Relaxed structures from a DFT study of interstitial C at the 90° Shockley partial in Si (Fd-3m)

They can include metastable forms and reference structures, such as a clean host or a free molecule. Learned potentials proposed many of the starting structures, and made any amorphous part.

The defect in the dipole's cell (CSi576), relaxed in r2SCAN:
577
Lattice="18.8433 -18.9121 -0.0004 21.0148 18.9121 -0.0003 0 0 15.3992" pbc="T T T"
Si 16.469 -12.98 0.04
Si 23.085 -12.994 0.047
Si 18.682 -12.196 0.037
Si 25.258 -12.161 0.041
Si 11.936 -9.834 0.027
Si 18.644 -9.837 -0.001
Si 7.473 -6.646 0.048
Si 9.704 -5.779 0.045
Si 30.752 3.402 0.038
Si 30.733 5.816 0.031
Si 32.963 6.681 0.039
Si 26.262 9.053 0.003
Si 21.788 9.85 0.001
Si 28.496 9.869 0.027
Si 15.163 12.178 0.033
Si 21.751 12.211 0.037
Si 17.339 13.002 0.036
Si 23.966 12.999 0.047
Si 21.008 -16.152 0.097
Si 16.575 -15.339 0.075
Si 9.692 -3.365 0.068
Si 31.809 -2.92 0.075
Si 5.062 -2.747 0.106
Si 35.384 2.772 0.077
Si 8.649 2.897 0.131
Si 4.341 3.566 0.101
Si 17.238 15.354 0.084
Si 23.866 15.358 0.088
Si 19.416 16.162 0.089
Si 37.963 -0.39 0.161
Si 2.474 0.402 0.185
Si 35.719 0.415 0.197
Si 4.732 -0.392 0.259
Si 31.478 -0.621 0.373
Si 9.087 0.619 0.535
Si 29.286 -0.612 1.246
Si 11.357 0.629 1.429
Si 15.746 -0.393 1.698
Si 26.427 -3.56 1.832
Si 13.148 -3.466 1.827
Si 19.9 -3.541 1.839
Si 28.635 -2.821 1.805
Si 15.448 -2.737 1.826
Si 22.138 -2.746 1.841
Si 22.475 -0.4 1.809
Si 18.009 0.396 1.766
Si 24.772 0.373 1.791
Si 18.296 2.745 1.824
Si 11.778 2.91 1.789
Si 20.536 3.546 1.84
Si 27.341 3.462 1.844
Si 13.993 3.597 1.809
Si 14.056 5.935 1.848
Si 15.303 -9.824 1.926
Si 21.949 -9.845 1.923
Si 28.52 -9.798 1.873
Si 17.532 -9.048 1.918
Si 24.146 -9.037 1.914
Si 30.728 -6.776 1.871
Si 17.56 -6.686 1.88
Si 24.167 -6.692 1.878
Si 19.792 -5.901 1.875
Si 26.373 -5.904 1.855
Si 13.087 -5.844 1.88
Si 25.032 2.726 1.858
Si 20.64 5.906 1.874
Si 27.368 5.851 1.89
Si 16.261 6.707 1.87
Si 22.875 6.694 1.884
Si 29.617 6.655 1.947
Si 9.688 6.798 1.866
Si 16.28 9.052 1.908
Si 22.903 9.059 1.919
Si 29.617 9.053 1.949
Si 11.901 9.817 1.873
Si 25.134 9.844 1.931
Si 18.477 9.856 1.918
Si 17.697 -16.139 2.015
Si 19.895 -15.349 2.015
Si 13.114 -12.99 1.967
Si 19.79 -12.993 1.97
Si 15.336 -12.194 1.958
Si 21.988 -12.199 1.965
Si 10.822 -9.008 1.953
Si 10.829 -6.607 1.957
Si 32.906 -5.966 1.965
Si 6.316 -5.883 1.98
Si 32.838 -3.63 2.027
Si 6.241 -3.511 2.018
Si 34.979 -2.755 2.015
Si 8.462 -2.646 2.03
Si 32.008 2.703 1.98
Si 5.439 2.768 2.037
Si 34.219 3.55 1.987
Si 7.569 3.659 2.043
Si 7.51 5.99 1.972
Si 18.436 12.211 1.958
Si 25.106 12.217 1.966
Si 20.635 13.004 1.967
Si 20.527 15.36 2.01
Si 22.725 16.152 2.02
Si 1.403 -0.4 2.106
Si 34.675 -0.398 2.145
Si 39.008 0.411 2.096
Si 5.801 0.421 2.208
Si 32.428 0.358 2.253
Si 8.082 -0.31 2.394
Si 28.941 0.427 3.323
Si 12.375 -0.301 3.423
Si 14.669 0.408 3.598
Si 29.612 -3.717 3.739
Si 12.024 -2.642 3.744
Si 25.718 -0.521 3.747
Si 19.084 -0.399 3.695
Si 21.341 0.401 3.707
Si 28.636 2.747 3.723
Si 15.003 2.751 3.724
Si 10.776 3.758 3.739
Si 18.63 -9.852 3.85
Si 25.225 -9.827 3.844
Si 20.842 -9.07 3.843
Si 14.19 -9.019 3.848
Si 27.421 -9.049 3.799
Si 20.859 -6.721 3.806
Si 27.413 -6.728 3.783
Si 14.207 -6.646 3.81
Si 29.626 -6.03 3.781
Si 16.459 -5.891 3.8
Si 23.066 -5.94 3.802
Si 23.143 -3.604 3.773
Si 16.553 -3.531 3.757
Si 25.336 -2.827 3.758
Si 18.813 -2.749 3.76
Si 21.627 2.752 3.759
Si 17.227 3.541 3.75
Si 23.895 3.535 3.763
Si 17.329 5.898 3.789
Si 23.986 5.9 3.802
Si 10.782 6.063 3.778
Si 13.001 6.741 3.777
Si 19.545 6.698 3.801
Si 26.241 6.667 3.81
Si 13.001 9.061 3.796
Si 19.573 9.058 3.837
Si 26.264 9.052 3.849
Si 15.195 9.842 3.836
Si 21.788 9.849 3.847
Si 21.008 -16.152 3.948
Si 16.556 -15.347 3.932
Si 16.456 -12.988 3.893
Si 23.085 -12.994 3.897
Si 18.67 -12.209 3.889
Si 25.257 -12.161 3.891
Si 11.957 -9.801 3.878
Si 7.475 -6.65 3.899
Si 9.705 -5.781 3.896
Si 9.694 -3.366 3.918
Si 31.706 -2.794 3.921
Si 35.359 2.767 3.94
Si 30.863 3.537 3.885
Si 30.788 5.904 3.88
Si 33.002 6.731 3.89
Si 28.499 9.864 3.878
Si 15.158 12.179 3.88
Si 21.752 12.21 3.885
Si 17.333 13.007 3.886
Si 23.967 12.997 3.895
Si 17.23 15.361 3.934
Si 23.866 15.358 3.937
Si 19.409 16.164 3.941
Si 5.062 -2.747 3.956
C 27.491 -0.404 4.014
Si 37.933 -0.391 4.03
Si 2.476 0.402 4.037
Si 8.65 2.897 3.98
Si 4.342 3.566 3.952
Si 31.172 -0.476 4.112
Si 4.734 -0.392 4.108
Si 35.672 0.409 4.081
Si 9.091 0.619 4.385
Si 11.361 0.63 5.278
Si 28.342 -0.784 5.513
Si 15.744 -0.393 5.548
Si 18.006 0.396 5.614
Si 24.59 0.382 5.593
Si 11.78 2.911 5.638
Si 27.33 3.436 5.635
Si 28.519 -9.799 5.721
Si 30.725 -6.783 5.71
Si 17.552 -6.693 5.733
Si 24.141 -6.722 5.735
Si 26.348 -5.968 5.719
Si 19.782 -5.91 5.728
Si 13.086 -5.846 5.731
Si 19.881 -3.551 5.695
Si 26.385 -3.64 5.687
Si 13.147 -3.467 5.678
Si 28.642 -3.045 5.73
Si 22.111 -2.756 5.69
Si 15.448 -2.738 5.676
Si 22.354 -0.404 5.65
Si 18.294 2.744 5.671
Si 25.005 2.718 5.667
Si 20.534 3.546 5.684
Si 13.995 3.597 5.657
Si 27.365 5.833 5.714
Si 14.057 5.935 5.696
Si 20.64 5.906 5.72
Si 16.262 6.706 5.718
Si 22.874 6.695 5.728
Si 9.688 6.797 5.715
Si 11.901 9.812 5.716
Si 13.099 -13 5.825
Si 19.785 -12.999 5.821
Si 15.325 -12.203 5.815
Si 21.982 -12.209 5.817
Si 21.939 -9.858 5.775
Si 15.296 -9.832 5.779
Si 17.526 -9.056 5.771
Si 24.135 -9.06 5.769
Si 10.82 -9.012 5.806
Si 10.827 -6.61 5.81
Si 6.317 -5.883 5.829
Si 32.889 -5.94 5.789
Si 32.809 -3.593 5.835
Si 7.51 5.99 5.822
Si 29.612 6.646 5.799
Si 29.614 9.047 5.806
Si 16.28 9.052 5.754
Si 22.903 9.059 5.766
Si 25.134 9.844 5.776
Si 18.477 9.856 5.765
Si 18.435 12.211 5.803
Si 25.107 12.216 5.813
Si 20.634 13.003 5.814
Si 17.694 -16.143 5.865
Si 19.892 -15.353 5.865
Si 6.242 -3.512 5.867
Si 34.955 -2.746 5.857
Si 8.463 -2.646 5.879
Si 39.008 0.409 5.944
Si 31.963 2.703 5.857
Si 5.441 2.767 5.887
Si 34.19 3.538 5.859
Si 7.57 3.659 5.893
Si 20.526 15.359 5.857
Si 22.725 16.151 5.868
Si 1.403 -0.401 5.954
Si 34.499 -0.41 5.974
Si 32.156 0.329 6.09
Si 5.805 0.421 6.057
Si 8.085 -0.31 6.244
Si 12.376 -0.301 7.274
Si 14.67 0.408 7.449
Si 25.614 -0.407 7.529
Si 27.869 0.367 7.474
Si 27.416 -6.753 7.645
Si 16.542 -3.539 7.611
Si 23.175 -3.549 7.62
Si 18.8 -2.753 7.615
Si 25.393 -2.765 7.605
Si 12.023 -2.641 7.595
Si 19.057 -0.4 7.559
Si 21.302 0.405 7.574
Si 28.382 2.684 7.611
Si 15.003 2.751 7.574
Si 21.622 2.754 7.604
Si 17.227 3.539 7.599
Si 23.895 3.538 7.597
Si 10.778 3.758 7.589
Si 17.33 5.896 7.636
Si 23.983 5.902 7.647
Si 10.784 6.063 7.628
Si 13.003 6.741 7.625
Si 19.545 6.698 7.648
Si 26.242 6.662 7.646
Si 13.001 9.062 7.644
Si 16.457 -12.989 7.744
Si 23.083 -12.999 7.748
Si 18.672 -12.205 7.74
Si 25.256 -12.17 7.743
Si 11.93 -9.841 7.73
Si 18.635 -9.846 7.701
Si 25.222 -9.839 7.698
Si 20.849 -9.057 7.695
Si 27.42 -9.069 7.655
Si 14.169 -9.044 7.7
Si 14.194 -6.663 7.662
Si 20.871 -6.7 7.659
Si 7.473 -6.649 7.749
Si 29.645 -6.107 7.653
Si 16.447 -5.901 7.652
Si 23.083 -5.903 7.654
Si 9.704 -5.781 7.747
Si 29.661 -3.814 7.669
Si 30.718 5.809 7.74
Si 32.951 6.672 7.745
Si 26.262 9.048 7.692
Si 19.573 9.057 7.684
Si 21.789 9.848 7.695
Si 15.192 9.852 7.675
Si 28.496 9.865 7.729
Si 15.151 12.193 7.709
Si 21.752 12.209 7.732
Si 17.33 13.009 7.729
Si 23.967 12.997 7.742
Si 21.008 -16.155 7.797
Si 16.556 -15.349 7.782
Si 9.693 -3.366 7.769
Si 31.76 -2.874 7.807
Si 5.064 -2.748 7.804
Si 37.895 -0.395 7.849
Si 35.358 2.763 7.788
Si 8.652 2.897 7.83
Si 30.726 3.392 7.756
Si 4.341 3.563 7.801
Si 17.222 15.363 7.774
Si 23.868 15.357 7.784
Si 19.402 16.163 7.782
Si 2.48 0.4 7.882
Si 35.611 0.396 7.882
Si 4.737 -0.393 7.956
Si 31.257 -0.597 8.154
Si 9.092 0.619 8.236
Si 11.362 0.63 9.13
Si 29.033 -0.643 9.169
Si 15.736 -0.393 9.405
Si 26.411 -3.604 9.531
Si 13.144 -3.469 9.529
Si 19.886 -3.546 9.544
Si 28.623 -2.922 9.523
Si 15.443 -2.738 9.529
Si 22.12 -2.744 9.542
Si 22.364 -0.392 9.501
Si 17.995 0.398 9.477
Si 24.607 0.408 9.477
Si 18.293 2.746 9.522
Si 24.966 2.752 9.538
Si 11.781 2.911 9.489
Si 20.534 3.548 9.534
Si 27.265 3.502 9.542
Si 13.997 3.597 9.508
Si 14.058 5.936 9.547
Si 21.944 -9.851 9.624
Si 15.294 -9.835 9.628
Si 28.522 -9.809 9.577
Si 17.525 -9.055 9.62
Si 24.14 -9.048 9.617
Si 30.744 -6.816 9.584
Si 17.553 -6.692 9.582
Si 24.155 -6.706 9.581
Si 19.784 -5.904 9.579
Si 26.36 -5.941 9.562
Si 13.082 -5.849 9.582
Si 20.638 5.908 9.57
Si 27.338 5.878 9.587
Si 16.263 6.707 9.563
Si 22.873 6.696 9.577
Si 9.689 6.79 9.568
Si 16.28 9.053 9.595
Si 22.901 9.06 9.615
Si 11.91 9.787 9.58
Si 25.133 9.843 9.622
Si 18.478 9.854 9.612
Si 18.436 12.209 9.648
Si 17.696 -16.143 9.71
Si 19.893 -15.352 9.713
Si 13.094 -13.01 9.673
Si 19.788 -12.996 9.67
Si 15.321 -12.206 9.662
Si 21.985 -12.204 9.666
Si 10.814 -9.017 9.656
Si 10.825 -6.613 9.66
Si 32.912 -5.977 9.653
Si 6.315 -5.883 9.679
Si 32.853 -3.643 9.713
Si 6.241 -3.512 9.717
Si 34.982 -2.756 9.717
Si 8.462 -2.646 9.729
Si 31.96 2.667 9.705
Si 5.441 2.765 9.736
Si 34.183 3.53 9.701
Si 7.57 3.655 9.743
Si 7.511 5.985 9.674
Si 29.597 6.64 9.655
Si 29.61 9.043 9.655
Si 25.105 12.216 9.661
Si 20.635 13.001 9.66
Si 20.527 15.358 9.699
Si 22.725 16.149 9.712
Si 1.394 -0.403 9.787
Si 38.994 0.406 9.765
Si 34.596 -0.409 9.86
Si 5.805 0.42 9.906
Si 32.309 0.319 10.009
Si 8.085 -0.31 10.093
Si 12.374 -0.3 11.128
Si 28.041 0.313 11.142
Si 25.746 -0.401 11.334
Si 14.668 0.409 11.306
Si 25.416 -2.745 11.447
Si 12.021 -2.642 11.445
Si 19.07 -0.398 11.412
Si 21.321 0.41 11.434
Si 28.405 2.658 11.44
Si 15.006 2.752 11.427
Si 10.777 3.755 11.44
Si 18.64 -9.841 11.55
Si 25.226 -9.831 11.546
Si 20.854 -9.05 11.544
Si 27.423 -9.057 11.502
Si 14.17 -9.043 11.549
Si 14.196 -6.662 11.511
Si 20.881 -6.692 11.507
Si 27.422 -6.738 11.488
Si 29.641 -6.061 11.485
Si 16.449 -5.899 11.502
Si 23.095 -5.891 11.501
Si 29.647 -3.756 11.46
Si 16.546 -3.537 11.46
Si 23.195 -3.535 11.467
Si 18.806 -2.75 11.465
Si 21.611 2.76 11.464
Si 17.231 3.543 11.453
Si 23.872 3.551 11.47
Si 17.329 5.902 11.488
Si 23.973 5.914 11.505
Si 10.784 6.059 11.481
Si 13.004 6.732 11.482
Si 19.547 6.697 11.502
Si 26.225 6.689 11.514
Si 13.007 9.05 11.505
Si 19.573 9.057 11.535
Si 15.202 9.83 11.53
Si 21.789 9.846 11.547
Si 21.01 -16.154 11.644
Si 16.562 -15.344 11.628
Si 16.461 -12.984 11.591
Si 23.085 -12.995 11.596
Si 18.676 -12.2 11.588
Si 25.258 -12.164 11.592
Si 11.931 -9.841 11.578
Si 7.472 -6.648 11.599
Si 9.703 -5.781 11.596
Si 9.692 -3.366 11.619
Si 35.367 2.766 11.633
Si 30.735 3.391 11.596
Si 4.343 3.565 11.649
Si 30.723 5.807 11.586
Si 32.954 6.673 11.592
Si 26.254 9.066 11.55
Si 28.494 9.866 11.579
Si 15.172 12.162 11.567
Si 21.75 12.208 11.582
Si 17.343 12.999 11.582
Si 23.966 12.994 11.592
Si 17.248 15.352 11.627
Si 23.865 15.355 11.633
Si 19.422 16.161 11.634
Si 31.775 -2.889 11.653
Si 5.06 -2.748 11.653
Si 37.951 -0.392 11.706
Si 2.471 0.4 11.723
Si 35.702 0.409 11.744
Si 8.65 2.895 11.681
Si 4.73 -0.393 11.801
Si 31.327 -0.607 12.015
Si 9.088 0.618 12.086
Si 29.072 -0.616 12.974
Si 11.357 0.629 12.981
Si 15.747 -0.393 13.257
Si 22.428 -0.387 13.339
Si 18.012 0.397 13.334
Si 24.697 0.402 13.295
Si 11.78 2.909 13.339
Si 28.521 -9.8 13.425
Si 30.736 -6.786 13.422
Si 17.56 -6.687 13.431
Si 24.165 -6.695 13.429
Si 19.792 -5.899 13.427
Si 26.37 -5.925 13.407
Si 13.084 -5.848 13.43
Si 26.436 -3.586 13.374
Si 13.146 -3.468 13.378
Si 19.898 -3.54 13.391
Si 28.653 -2.896 13.358
Si 15.446 -2.737 13.378
Si 22.134 -2.736 13.388
Si 18.296 2.747 13.379
Si 24.988 2.75 13.384
Si 20.538 3.546 13.401
Si 27.284 3.495 13.37
Si 13.996 3.595 13.36
Si 14.059 5.933 13.402
Si 20.639 5.907 13.428
Si 27.346 5.873 13.426
Si 16.263 6.707 13.42
Si 22.874 6.694 13.441
Si 9.689 6.796 13.417
Si 11.904 9.809 13.424
Si 13.103 -13.002 13.519
Si 19.792 -12.992 13.518
Si 15.329 -12.199 13.51
Si 21.989 -12.199 13.514
Si 15.299 -9.83 13.477
Si 21.95 -9.845 13.472
Si 10.816 -9.015 13.504
Si 17.53 -9.05 13.469
Si 24.145 -9.039 13.465
Si 10.826 -6.612 13.508
Si 32.922 -5.997 13.496
Si 6.314 -5.881 13.528
Si 32.877 -3.672 13.546
Si 31.98 2.677 13.545
Si 34.198 3.54 13.546
Si 7.51 5.988 13.523
Si 29.603 6.642 13.499
Si 29.612 9.045 13.503
Si 16.282 9.052 13.457
Si 22.901 9.06 13.472
Si 25.131 9.847 13.483
Si 18.48 9.853 13.466
Si 18.44 12.207 13.504
Si 25.103 12.219 13.516
Si 20.638 13.001 13.514
Si 17.705 -16.139 13.557
Si 19.9 -15.347 13.56
Si 6.238 -3.51 13.567
Si 34.997 -2.762 13.558
Si 8.46 -2.645 13.579
Si 1.412 -0.401 13.645
Si 39.024 0.412 13.628
Si 5.438 2.767 13.586
Si 7.568 3.657 13.592
Si 20.531 15.357 13.556
Si 22.728 16.15 13.567
Si 34.662 -0.407 13.689
Si 32.406 0.34 13.818
Si 5.796 0.42 13.754
Si 8.078 -0.31 13.942
Si 28.073 0.346 14.945
Si 12.372 -0.301 14.975
Si 25.788 -0.4 15.194
Si 14.666 0.408 15.151
Si 27.424 -6.727 15.337
Si 29.64 -6.037 15.333
Si 16.453 -5.897 15.35
Si 23.1 -5.887 15.349
Si 29.649 -3.728 15.317
Si 16.551 -3.534 15.308
Si 23.203 -3.53 15.314
Si 18.813 -2.749 15.312
Si 25.426 -2.741 15.289
Si 12.022 -2.641 15.294
Si 19.106 -0.399 15.261
Si 21.377 0.397 15.286
Si 15.003 2.75 15.277
Si 28.426 2.678 15.276
Si 21.638 2.751 15.321
Si 17.226 3.542 15.304
Si 23.91 3.53 15.335
Si 10.776 3.758 15.289
Si 17.329 5.899 15.341
Si 10.783 6.063 15.329
Si 13.001 6.743 15.329
Si 25.228 -9.827 15.394
Si 14.175 -9.038 15.397
Si 20.858 -9.047 15.392
Si 27.423 -9.048 15.351
Si 14.199 -6.658 15.359
Si 20.886 -6.689 15.355
Si 23.989 5.898 15.36
Si 19.545 6.699 15.354
Si 26.243 6.668 15.369
Si 13.001 9.064 15.351
Si 19.573 9.058 15.389
Si 15.197 9.842 15.388
